Relaxed crystal structures

AgIn2SbTe2 (I-4m2), relaxed in r2SCANh:
{"group": "I-4m2", "cell": {"a": 4.575, "c": 19.653}, "sites": [["Ag", "2a", 0, 0, 0], ["In", "4e", 0, 0, 0.3333], ["Sb", "2c", 0, 0.5, 0.25], ["Te", "4f", 0, 0.5, 0.5816]]}

In2SnTe (R3m), relaxed in r2SCAN+rVV10:
{"group": "R3m", "cell": {"a": 4.715, "c": 22.454}, "sites": [["In", "3a", 0, 0, 0], ["Sn", "3a", 0, 0, 0.1246], ["In", "3a", 0, 0, 0.4786], ["Te", "3a", 0, 0, 0.6115]]}
